Relaxed structures from a DFT study of interstitial Cl in amorphous InGaZnO4

They can include metastable forms and reference structures, such as a clean host or a free molecule. Learned potentials proposed many of the starting structures, and made any amorphous part.

A periodic cell (ClGa24In24O96Zn24, charge -1), relaxed in r2SCAN:
169
Lattice="12.747 0 0 0 12.747 0 0 0 12.747" pbc="T T T"
In 8.518 1.851 0.003
O 6.719 3.059 0.068
O 2.532 4.279 0.052
In 7.025 10.146 0.143
O 9.745 3.524 0.158
O 8.274 12.323 0.165
O 6.797 5.832 0.266
O 10.392 6.882 0.292
O 3.808 6.908 0.417
Zn 5.065 2.066 0.502
Ga 9.989 11.476 0.538
O 5.92 8.401 0.634
In 0.339 3.225 0.748
O 9.016 9.603 0.679
In 3.366 11.605 0.66
O 11.496 12.423 0.93
O 1.602 12.658 1.112
O 0.958 6.572 1.164
Zn 3.849 8.709 1.326
O 4.039 0.809 1.547
Zn 6.951 7.168 1.685
O 0.418 10.079 1.683
Zn 3.401 4.066 1.792
Zn 6.723 4.308 1.761
Zn 10.172 3.947 1.956
O 8.085 1.716 2.108
Ga 10.332 6.923 2.112
O 5.093 3.29 2.19
O 11.67 2.693 2.265
O 1.834 2.95 2.272
O 7.008 10.385 2.349
Zn 12.735 11.965 2.26
Ga 2.256 1.123 2.387
O 3.866 10.459 2.434
O 9.591 11.447 2.526
In 7.769 12.475 2.466
O 11.249 5.457 2.627
O 8.545 7.276 2.712
O 8.358 4.415 2.844
O 10.928 8.491 2.855
In 8.941 9.415 2.854
O 3.405 7.824 3.041
In 1.504 6.824 3.143
Zn 5.11 1.583 3.248
O 6.175 6.084 3.183
Ga 12.433 9.441 3.219
Ga 5.462 10.646 3.331
O 3.025 5.193 3.421
O 0.663 0.793 3.474
O 5.924 12.437 3.642
Ga 4.456 6.446 3.698
O 3.265 1.49 4.011
Ga 11.973 2.096 3.994
O 11.989 11.041 4.004
In 8.377 2.579 4.06
Ga 8.026 5.873 4.133
O 1.114 8.716 4.148
Zn 2.965 9.612 4.163
In 2.3 3.422 4.534
O 8.385 0.32 4.574
In 10.076 11.742 4.626
O 10.268 3.286 4.728
In 11.416 5.195 4.688
O 5.115 9.515 4.712
O 6.423 2.028 4.817
O 0.505 6.22 4.894
O 8.987 9.828 4.876
Zn 0.411 12.309 4.938
O 0.261 3.395 4.99
O 9.687 6.366 4.965
O 2.39 11.429 5.019
O 11.286 0.766 5.109
Ga 6.654 0.206 5.42
Ga 3.206 0.291 5.42
O 7.596 4.517 5.445
O 4.469 6.878 5.471
O 3.918 3.581 5.828
Zn 5.841 3.552 5.819
O 7.357 7.228 5.82
Ga 5.739 8.214 5.859
In 9.498 8.165 6.083
O 11.542 8.895 6.142
O 4.849 12.649 6.072
In 0.575 7.863 6.196
O 2.193 1.263 6.621
Zn 9.628 3.832 6.581
Zn 3.731 5.499 6.579
O 2.269 8.988 6.729
O 10.127 11.681 6.77
O 0.223 11.908 6.798
O 11.428 4.894 6.877
Zn 1.896 10.83 6.862
Ga 0.206 3.811 7.005
Ga 7.288 5.713 7.017
O 1.923 4.499 7.057
O 7.112 12.212 7.121
Zn 11.696 10.494 7.158
In 10.838 0.885 7.253
O 5.635 4.9 7.261
O 9.228 2.136 7.511
O 5.539 8.845 7.548
O 12.507 2.132 7.593
Ga 8.585 11.318 7.739
In 3.175 2.752 7.839
O 8.399 9.477 7.847
Ga 0.987 0.532 8.003
O 8.633 4.811 7.976
O 10.14 7.219 7.986
In 5.148 12.333 8.088
O 3.537 6.672 8.28
O 0.327 7.138 8.315
In 3.629 8.784 8.324
O 4.853 1.672 8.432
Ga 11.579 5.931 8.537
O 2.235 11.892 8.473
O 6.94 6.737 8.789
Zn 9.957 8.967 8.947
O 0.142 4.477 9.013
O 12.019 0.204 9.069
In 1.845 5.676 9.096
O 11.613 9.948 9.072
In 5.177 5.539 9.197
O 4.563 10.611 9.209
O 1.751 1.785 9.299
In 8.605 3.028 9.331
In 6.771 8.843 9.323
O 3.398 4.21 9.407
O 9.329 11.815 9.361
In 8.882 6.329 9.552
O 6.463 3.625 9.817
Zn 0.214 8.552 9.756
O 2.087 9.309 9.764
In 12.506 2.496 9.906
O 5.994 0.004 10.04
O 10.606 3.337 9.956
Ga 5.788 1.891 10.085
Ga 2.018 11.152 10.147
Ga 11.21 11.554 10.094
O 10.876 6.059 10.295
O 8.795 8.272 10.413
O 5.033 7.97 10.607
Zn 7.963 12.316 10.628
O 7.808 1.593 10.708
O 6.904 10.397 10.771
O 8.551 4.779 10.907
Ga 5.112 11.335 10.856
Zn 2.585 1.265 10.991
O 1.991 6.686 10.973
O 0.45 11.319 11.146
Zn 3.138 8.358 11.209
O 3.216 12.13 11.201
Zn 3.659 3.92 11.283
O 5.133 5.278 11.266
Cl 10.62 0.954 11.412
O 4.368 2.098 11.396
Ga 10.474 4.473 11.446
Ga 6.862 4.457 11.603
O 12.356 8.356 11.615
O 10.515 10.707 11.621
O 0.795 1.9 11.834
In 10.201 8.643 11.933
O 12.239 4.605 12.21
Ga 5.398 6.946 12.191
Zn 0.123 0.101 12.394
Zn 12.265 6.545 12.45
O 2.709 9.607 12.649
Zn 0.656 9.74 12.59
Ga 2.244 6.1 12.69
O 5.308 11.33 12.681

A periodic cell (ClGa24In24O96Zn24, charge -1), relaxed in HSE06:
169
Lattice="12.747 0 0 0 12.747 0 0 0 12.747" pbc="T T T"
In 8.519 1.854 0.001
O 6.722 3.056 0.059
O 2.577 4.292 0.05
In 7.016 10.142 0.138
O 9.748 3.513 0.155
O 8.276 12.336 0.169
O 6.778 5.824 0.265
O 10.394 6.917 0.313
O 3.785 6.97 0.326
Zn 5.058 2.062 0.496
Ga 9.985 11.49 0.53
O 5.933 8.396 0.63
In 0.318 3.204 0.745
O 9.005 9.619 0.673
In 3.373 11.606 0.654
O 11.488 12.435 0.931
O 1.613 12.65 1.111
O 0.976 6.562 1.18
Zn 3.853 8.717 1.318
O 4.04 0.8 1.555
Zn 6.947 7.149 1.688
O 0.389 10.076 1.682
Zn 3.384 4.054 1.812
Zn 6.719 4.294 1.751
Zn 10.171 3.95 1.952
O 8.088 1.707 2.105
Ga 10.321 6.936 2.129
O 1.82 2.936 2.249
O 5.086 3.279 2.176
Zn 12.732 11.963 2.249
O 11.671 2.697 2.27
O 7.013 10.393 2.344
Ga 2.255 1.12 2.384
O 3.882 10.459 2.435
O 9.587 11.449 2.528
In 7.779 12.474 2.467
O 11.221 5.464 2.642
O 8.537 7.29 2.718
In 8.942 9.425 2.847
O 8.344 4.408 2.851
O 10.92 8.497 2.872
O 3.408 7.799 3.02
O 6.169 6.084 3.196
In 1.509 6.821 3.153
Ga 12.428 9.443 3.223
Zn 5.104 1.58 3.25
Ga 5.476 10.644 3.336
O 3.02 5.182 3.444
O 0.666 0.786 3.47
O 5.94 12.432 3.644
Ga 4.453 6.442 3.712
O 3.256 1.499 4.016
Ga 11.991 2.092 3.988
In 8.385 2.57 4.044
O 11.985 11.042 4.005
Ga 8.021 5.868 4.136
O 1.121 8.716 4.137
Zn 2.964 9.626 4.137
O 8.392 0.321 4.565
In 2.309 3.418 4.56
In 10.078 11.744 4.622
O 10.254 3.293 4.727
In 11.404 5.197 4.691
O 5.124 9.509 4.709
O 6.441 2.035 4.81
O 0.479 6.242 4.885
O 9.006 9.824 4.866
Zn 0.411 12.304 4.934
O 0.274 3.391 4.984
O 9.68 6.371 4.963
O 2.403 11.439 5.029
O 11.281 0.773 5.099
Ga 6.664 0.215 5.412
Ga 3.215 0.3 5.428
O 7.596 4.53 5.457
O 4.463 6.882 5.476
O 3.925 3.575 5.845
Zn 5.851 3.557 5.823
O 7.355 7.236 5.836
Ga 5.735 8.214 5.871
In 9.508 8.164 6.071
O 4.861 12.671 6.076
In 0.569 7.867 6.198
O 11.545 8.892 6.158
O 2.204 1.257 6.635
Zn 9.617 3.829 6.584
Zn 3.737 5.499 6.594
O 2.242 8.986 6.766
O 10.121 11.695 6.764
O 0.219 11.911 6.792
O 11.431 4.887 6.869
Zn 1.897 10.836 6.864
Ga 0.206 3.806 7.007
O 1.923 4.484 7.049
Ga 7.297 5.722 7.025
O 7.12 12.217 7.11
In 10.843 0.89 7.239
Zn 11.686 10.505 7.164
O 5.643 4.916 7.266
O 9.249 2.138 7.532
O 12.509 2.125 7.584
O 5.526 8.829 7.565
Ga 8.587 11.319 7.735
In 3.171 2.745 7.849
O 8.393 9.484 7.849
Ga 0.98 0.523 8.005
O 8.63 4.808 7.987
O 10.132 7.211 7.976
In 5.177 12.346 8.083
O 3.53 6.671 8.295
O 0.324 7.127 8.31
In 3.623 8.783 8.336
O 4.84 1.663 8.447
Ga 11.579 5.927 8.526
O 2.197 11.881 8.489
O 6.952 6.736 8.802
Zn 9.953 8.955 8.937
O 0.144 4.466 9.001
O 12.004 0.207 9.061
In 1.839 5.668 9.094
O 11.605 9.947 9.073
In 5.179 5.551 9.186
O 4.555 10.645 9.186
O 1.74 1.785 9.298
In 8.618 3.027 9.341
In 6.778 8.834 9.321
O 3.4 4.215 9.394
O 9.323 11.804 9.36
In 8.889 6.323 9.556
O 6.473 3.613 9.816
Zn 0.22 8.548 9.761
O 2.104 9.302 9.782
In 12.507 2.484 9.89
O 6.011 0.008 10.041
O 10.616 3.309 9.976
Ga 5.789 1.892 10.085
Ga 11.195 11.552 10.086
Ga 2.023 11.144 10.159
O 10.872 6.03 10.277
O 8.817 8.26 10.416
O 5.045 7.985 10.596
Zn 7.972 12.326 10.633
O 7.821 1.601 10.713
O 6.896 10.381 10.767
Ga 5.118 11.335 10.839
O 8.556 4.776 10.908
Zn 2.584 1.262 10.984
O 1.956 6.666 10.967
O 0.455 11.318 11.148
O 5.159 5.294 11.238
Zn 3.134 8.337 11.235
O 3.22 12.131 11.199
Zn 3.687 3.935 11.27
Cl 10.612 0.935 11.408
O 4.368 2.103 11.392
Ga 10.485 4.459 11.444
Ga 6.868 4.451 11.593
O 12.344 8.358 11.618
O 10.518 10.71 11.624
O 0.779 1.907 11.831
In 10.2 8.657 11.94
O 12.229 4.611 12.244
Ga 5.412 6.959 12.171
Zn 0.118 0.095 12.389
Zn 12.258 6.556 12.482
Zn 0.654 9.749 12.588
Ga 2.236 6.091 12.682
O 2.704 9.631 12.655
O 5.304 11.316 12.664
